Relaxed structures: Pm-3m LaCd(100) on P63/m Si3N4(10-10)

6 cells of LaCd(100) on 4 of Si3N4(10-10), with [010] along [1-210]; the film is strained by −0.9% and −2.7% in the plane and +3.2% along its normal. The learned potential PET-MAD placed the film on the substrate, for up to three pairs of terminations. DFT then relaxed up to 6 Å on each side of the interface, with the rest of the substrate held and the rest of the film rigid, and the same atoms of each slab alone.

The interface (18 Cd, 18 La, 96 N and 72 Si atoms), relaxed in r2SCAN+rVV10:
204
Lattice="0 7.5971 0 -11.6109 0 0 0 0 43.2" pbc="T T F"
N -9.431 3.792 6.689
N -6.529 3.792 6.689
N -3.626 3.792 6.689
N -0.723 3.792 6.689
N -9.435 6.566 6.807
N -6.533 6.566 6.807
N -3.63 6.566 6.807
N -0.727 6.566 6.807
Si -10.887 7.366 6.868
Si -7.984 7.366 6.868
Si -5.082 7.366 6.868
Si -2.179 7.366 6.868
N -10.886 1.39 6.99
N -7.983 1.39 6.99
N -5.08 1.39 6.99
N -2.178 1.39 6.99
Si -9.434 2.332 7.395
Si -6.531 2.332 7.395
Si -3.629 2.332 7.395
Si -0.726 2.332 7.395
Si -9.433 5.009 7.763
Si -6.53 5.009 7.763
Si -3.628 5.009 7.763
Si -0.725 5.009 7.763
N -10.885 5.274 8.718
N -7.982 5.274 8.718
N -5.079 5.274 8.718
N -2.177 5.274 8.718
N -9.434 2.349 9.152
N -6.531 2.349 9.152
N -3.628 2.349 9.152
N -0.725 2.349 9.152
Si -10.885 2.409 10.094
Si -7.982 2.409 10.094
Si -5.079 2.409 10.094
Si -2.177 2.409 10.094
Si -10.887 5.399 10.454
Si -7.984 5.399 10.454
Si -5.081 5.399 10.454
Si -2.179 5.399 10.454
N -9.436 6.233 10.897
N -6.533 6.233 10.897
N -3.63 6.233 10.897
N -0.728 6.233 10.897
N -10.886 1.015 11.113
N -7.983 1.015 11.113
N -5.08 1.015 11.113
N -2.177 1.015 11.113
N -10.886 3.803 11.118
N -7.983 3.803 11.118
N -5.08 3.803 11.118
N -2.177 3.803 11.118
Si -9.434 0.215 11.605
Si -6.531 0.215 11.605
Si -3.628 0.215 11.605
Si -0.726 0.215 11.605
Si -10.885 3.583 12.841
Si -7.982 3.583 12.841
Si -5.08 3.583 12.841
Si -2.177 3.583 12.841
N -9.434 0 13.32
N -6.531 0 13.32
N -3.628 0 13.32
N -0.726 0 13.32
N -9.434 2.776 13.34
N -6.531 2.776 13.34
N -3.628 2.776 13.34
N -0.726 2.776 13.34
N -10.885 5.169 13.541
N -7.982 5.169 13.541
N -5.08 5.169 13.541
N -2.177 5.169 13.541
Si -9.434 6.005 13.991
Si -6.531 6.005 13.991
Si -3.628 6.005 13.991
Si -0.726 6.005 13.991
Si -9.434 1.377 14.363
Si -6.531 1.377 14.363
Si -3.628 1.377 14.363
Si -0.726 1.377 14.363
N -10.885 1.406 15.312
N -7.982 1.406 15.312
N -5.08 1.406 15.312
N -2.177 1.406 15.312
N -9.434 6.191 15.714
N -6.531 6.191 15.714
N -3.628 6.191 15.714
N -0.726 6.191 15.714
Si -10.885 6.22 16.662
Si -7.982 6.22 16.662
Si -5.08 6.22 16.662
Si -2.177 6.22 16.662
Si -10.885 1.592 17.035
Si -7.982 1.592 17.035
Si -5.08 1.592 17.035
Si -2.177 1.592 17.035
N -9.434 2.428 17.484
N -6.531 2.428 17.484
N -3.628 2.428 17.484
N -0.726 2.428 17.484
N -10.885 0 17.706
N -7.982 0 17.706
N -5.08 0 17.706
N -2.177 0 17.706
N -10.885 4.821 17.685
N -7.982 4.821 17.685
N -5.08 4.821 17.685
N -2.177 4.821 17.685
Si -9.434 4.014 18.185
Si -6.531 4.014 18.185
Si -3.628 4.014 18.185
Si -0.726 4.014 18.185
Si -10.885 7.382 19.42
Si -7.982 7.382 19.42
Si -5.08 7.382 19.42
Si -2.177 7.382 19.42
N -9.435 3.828 19.901
N -6.529 3.828 19.897
N -3.629 3.83 19.904
N -0.725 3.829 19.906
N -6.531 6.588 19.947
N -10.884 1.394 20.044
N -7.981 1.393 20.04
N -5.081 1.393 20.044
N -2.177 1.395 20.041
N -9.436 6.588 19.957
N -3.626 6.587 19.964
N -0.727 6.586 19.971
Si -9.431 2.213 20.5
Si -6.532 2.215 20.499
Si -3.628 2.214 20.5
Si -0.726 2.214 20.508
Si -9.44 5.184 20.988
Si -6.528 5.187 20.973
Si -3.622 5.183 21
Si -0.728 5.178 21.009
N -7.976 5.219 21.94
N -10.882 5.196 21.981
N -5.087 5.221 21.954
N -2.179 5.184 21.996
N -9.425 2.347 22.205
N -3.63 2.348 22.206
N -0.726 2.345 22.215
N -6.536 2.363 22.203
Si -10.871 2.281 23.133
Si -5.087 2.34 23.131
Si -2.186 2.273 23.142
Si -7.978 2.358 23.146
Si -10.862 5.074 23.744
Si -5.105 5.141 23.704
Si -7.965 5.154 23.682
Si -2.191 5.05 23.765
N -2.163 0.724 23.936
N -10.902 0.749 23.961
N -5.062 0.827 24.002
N -7.995 0.85 24.033
N -10.86 3.482 24.336
N -7.979 3.591 24.315
N -5.086 3.566 24.303
N -9.415 5.95 24.282
N -3.643 5.92 24.305
N -0.721 5.861 24.341
N -6.538 6.01 24.303
N -2.195 3.455 24.372
Si -0.731 0.009 24.647
Si -9.458 0.071 24.684
Si -6.521 0.147 24.747
Si -3.607 0.053 24.656
La -0.631 2.581 26.081
La -8.357 2.3 26.329
La -4.455 2.366 26.265
La -8.305 5.866 26.837
La -4.424 5.932 26.958
La -0.572 6.105 27.189
Cd -6.392 3.834 28.613
Cd -10.211 3.873 28.606
Cd -2.555 3.873 28.631
Cd -6.406 0.53 28.671
Cd -10.164 0.563 28.687
Cd -2.578 0.606 28.657
La -0.582 6.058 30.546
La -0.565 2.23 30.648
La -8.323 6.027 30.554
La -4.454 6.04 30.558
La -8.304 2.231 30.739
La -4.464 2.22 30.713
Cd -10.254 0.336 32.662
Cd -6.383 0.336 32.662
Cd -2.513 0.336 32.662
Cd -10.254 4.135 32.662
Cd -6.383 4.135 32.662
Cd -2.513 4.135 32.662
La -8.323 2.227 34.674
La -4.452 2.227 34.674
La -0.582 2.227 34.674
La -8.323 6.025 34.674
La -4.452 6.025 34.674
La -0.582 6.025 34.674
Cd -10.256 0.328 36.567
Cd -6.386 0.328 36.567
Cd -2.515 0.328 36.567
Cd -10.256 4.126 36.567
Cd -6.386 4.126 36.567
Cd -2.515 4.126 36.567

The strained slab of Pm-3m LaCd(100) alone (18 Cd and 18 La atoms), relaxed in r2SCAN+rVV10:
36
Lattice="0 7.5971 0 -11.6109 0 0 0 0 23.04" pbc="T T F"
La -8.298 2.3 6.624
La -4.428 2.3 6.624
La -0.558 2.3 6.624
La -8.298 6.099 6.624
La -4.428 6.099 6.624
La -0.558 6.099 6.624
Cd -10.234 0.401 8.471
Cd -6.364 0.401 8.471
Cd -2.493 0.401 8.471
Cd -10.234 4.2 8.471
Cd -6.364 4.2 8.471
Cd -2.493 4.2 8.471
La -8.299 2.299 10.501
La -4.429 2.299 10.501
La -0.559 2.299 10.501
La -8.299 6.098 10.501
La -4.429 6.098 10.501
La -0.559 6.098 10.501
Cd -10.235 0.401 12.514
Cd -6.364 0.401 12.514
Cd -2.494 0.401 12.514
Cd -10.235 4.2 12.514
Cd -6.364 4.2 12.514
Cd -2.494 4.2 12.514
La -8.304 2.292 14.525
La -4.433 2.292 14.525
La -0.563 2.292 14.525
La -8.304 6.09 14.525
La -4.433 6.09 14.525
La -0.563 6.09 14.525
Cd -10.237 0.393 16.418
Cd -6.367 0.393 16.418
Cd -2.496 0.393 16.418
Cd -10.237 4.191 16.418
Cd -6.367 4.191 16.418
Cd -2.496 4.191 16.418

The interface (18 Cd, 18 La, 96 N and 72 Si atoms), relaxed in r2SCAN+rVV10:
204
Lattice="0 7.5971 0 -11.6109 0 0 0 0 43.2" pbc="T T F"
N -9.431 3.792 6.917
N -6.529 3.792 6.917
N -3.626 3.792 6.917
N -0.723 3.792 6.917
N -9.435 6.566 7.035
N -6.533 6.566 7.035
N -3.63 6.566 7.035
N -0.727 6.566 7.035
Si -10.887 7.366 7.096
Si -7.984 7.366 7.096
Si -5.082 7.366 7.096
Si -2.179 7.366 7.096
N -10.886 1.39 7.218
N -7.983 1.39 7.218
N -5.08 1.39 7.218
N -2.178 1.39 7.218
Si -9.434 2.332 7.623
Si -6.531 2.332 7.623
Si -3.629 2.332 7.623
Si -0.726 2.332 7.623
Si -9.433 5.009 7.99
Si -6.53 5.009 7.99
Si -3.628 5.009 7.99
Si -0.725 5.009 7.99
N -10.885 5.274 8.946
N -7.982 5.274 8.946
N -5.079 5.274 8.946
N -2.177 5.274 8.946
N -9.434 2.349 9.38
N -6.531 2.349 9.38
N -3.628 2.349 9.38
N -0.725 2.349 9.38
Si -10.885 2.409 10.322
Si -7.982 2.409 10.322
Si -5.079 2.409 10.322
Si -2.177 2.409 10.322
Si -10.887 5.399 10.682
Si -7.984 5.399 10.682
Si -5.081 5.399 10.682
Si -2.179 5.399 10.682
N -9.436 6.233 11.125
N -6.533 6.233 11.125
N -3.63 6.233 11.125
N -0.728 6.233 11.125
N -10.886 1.015 11.341
N -7.983 1.015 11.341
N -5.08 1.015 11.341
N -2.177 1.015 11.341
N -10.886 3.803 11.346
N -7.983 3.803 11.346
N -5.08 3.803 11.346
N -2.177 3.803 11.346
Si -9.434 0.215 11.833
Si -6.531 0.215 11.833
Si -3.628 0.215 11.833
Si -0.726 0.215 11.833
Si -10.885 3.583 13.069
Si -7.982 3.583 13.069
Si -5.08 3.583 13.069
Si -2.177 3.583 13.069
N -9.434 0 13.548
N -6.531 0 13.548
N -3.628 0 13.548
N -0.726 0 13.548
N -9.434 2.776 13.568
N -6.531 2.776 13.568
N -3.628 2.776 13.568
N -0.726 2.776 13.568
N -10.885 5.169 13.769
N -7.982 5.169 13.769
N -5.08 5.169 13.769
N -2.177 5.169 13.769
Si -9.434 6.005 14.219
Si -6.531 6.005 14.219
Si -3.628 6.005 14.219
Si -0.726 6.005 14.219
Si -9.434 1.377 14.591
Si -6.531 1.377 14.591
Si -3.628 1.377 14.591
Si -0.726 1.377 14.591
N -10.885 1.406 15.54
N -7.982 1.406 15.54
N -5.08 1.406 15.54
N -2.177 1.406 15.54
N -9.434 6.191 15.942
N -6.531 6.191 15.942
N -3.628 6.191 15.942
N -0.726 6.191 15.942
Si -10.885 6.22 16.89
Si -7.982 6.22 16.89
Si -5.08 6.22 16.89
Si -2.177 6.22 16.89
Si -10.885 1.592 17.263
Si -7.982 1.592 17.263
Si -5.08 1.592 17.263
Si -2.177 1.592 17.263
N -9.434 2.428 17.712
N -6.531 2.428 17.712
N -3.628 2.428 17.712
N -0.726 2.428 17.712
N -10.885 0 17.934
N -7.982 0 17.934
N -5.08 0 17.934
N -2.177 0 17.934
N -10.885 4.821 17.913
N -7.982 4.821 17.913
N -5.08 4.821 17.913
N -2.177 4.821 17.913
Si -9.434 4.014 18.413
Si -6.531 4.014 18.413
Si -3.628 4.014 18.413
Si -0.726 4.014 18.413
Si -10.885 7.382 19.648
Si -7.982 7.382 19.648
Si -5.08 7.382 19.648
Si -2.177 7.382 19.648
N -9.429 3.79 20.128
N -6.53 3.784 20.143
N -3.632 3.786 20.133
N -0.723 3.794 20.123
N -9.436 6.573 20.128
N -6.531 6.569 20.12
N -3.627 6.571 20.129
N -0.727 6.576 20.14
N -10.878 1.368 20.354
N -7.974 1.362 20.366
N -5.083 1.361 20.368
N -2.18 1.367 20.357
Si -9.421 2.199 20.814
Si -3.636 2.194 20.824
Si -0.724 2.202 20.796
Si -6.528 2.192 20.853
Si -9.426 5.181 21.151
Si -6.529 5.186 21.155
Si -3.633 5.179 21.154
Si -0.725 5.176 21.156
N -10.877 5.213 22.092
N -5.08 5.248 22.098
N -2.182 5.205 22.097
N -7.981 5.255 22.094
N -9.405 2.361 22.543
N -0.724 2.374 22.518
N -6.519 2.32 22.597
N -3.643 2.337 22.562
Si -10.865 2.442 23.454
Si -2.181 2.438 23.471
Si -7.979 2.465 23.558
Si -5.072 2.468 23.575
Si -10.881 5.363 23.813
Si -7.968 5.425 23.82
Si -5.089 5.425 23.825
Si -2.175 5.358 23.821
N -0.722 6.214 24.232
N -9.448 6.238 24.32
N -6.529 6.325 24.258
N -3.608 6.253 24.289
N -10.927 3.795 24.51
N -2.144 3.791 24.53
N -7.965 3.871 24.504
N -5.086 3.875 24.519
N -10.908 1.081 24.558
N -2.124 1.08 24.601
N -8.011 1.094 24.69
N -5.038 1.101 24.734
Si -0.7 0.133 25.024
Si -6.535 0.249 25.143
Si -9.476 0.203 25.17
Si -3.57 0.198 25.155
La -0.719 2.856 26.27
Cd -3.658 4.071 26.316
Cd -9.447 4.156 26.262
Cd -6.579 3.686 26.41
Cd -6.632 6.399 27.309
Cd -2.546 6.643 27.389
Cd -11.161 6.87 27.392
La -4.744 1.249 27.992
La -8.602 1.25 28.02
La -4.791 4.685 29.224
La -8.694 4.752 29.211
La -0.96 4.662 29.353
Cd -10.62 7.109 30.356
Cd -6.728 7.099 30.391
Cd -2.863 7.087 30.383
Cd -10.588 2.428 30.561
Cd -2.883 2.423 30.645
Cd -6.762 2.498 30.685
La -8.677 0.839 32.653
La -4.807 0.839 32.653
La -0.936 0.839 32.653
La -8.677 4.637 32.653
La -4.807 4.637 32.653
La -0.936 4.637 32.653
Cd -10.608 2.734 34.733
Cd -6.738 2.734 34.733
Cd -2.868 2.734 34.733
Cd -10.608 6.533 34.733
Cd -6.738 6.533 34.733
Cd -2.868 6.533 34.733
La -8.674 0.834 36.562
La -4.804 0.834 36.562
La -0.934 0.834 36.562
La -8.674 4.632 36.562
La -4.804 4.632 36.562
La -0.934 4.632 36.562

The strained slab of Pm-3m LaCd(100) alone (18 Cd and 18 La atoms), relaxed in r2SCAN+rVV10:
36
Lattice="0 7.5971 0 -11.6109 0 0 0 0 23.04" pbc="T T F"
Cd -10.88 2.823 6.502
Cd -6.984 2.814 6.492
Cd -3.089 2.805 6.501
Cd -10.87 6.539 6.503
Cd -6.985 6.548 6.497
Cd -3.098 6.557 6.501
La -8.922 0.885 8.48
La -5.051 0.885 8.479
La -1.175 0.881 8.498
La -8.917 4.679 8.504
La -5.047 4.679 8.503
La -1.184 4.683 8.522
Cd -10.849 2.772 10.535
Cd -6.984 2.768 10.529
Cd -3.121 2.765 10.535
Cd -10.847 6.59 10.534
Cd -6.985 6.595 10.526
Cd -3.123 6.598 10.535
La -8.921 0.883 12.525
La -5.051 0.883 12.525
La -1.18 0.883 12.525
La -8.921 4.682 12.525
La -5.051 4.682 12.525
La -1.18 4.682 12.525
Cd -10.852 2.779 14.605
Cd -6.982 2.779 14.605
Cd -3.112 2.779 14.605
Cd -10.852 6.577 14.605
Cd -6.982 6.577 14.605
Cd -3.112 6.577 14.605
La -8.918 0.878 16.434
La -5.048 0.878 16.434
La -1.177 0.878 16.434
La -8.918 4.677 16.434
La -5.048 4.677 16.434
La -1.177 4.677 16.434
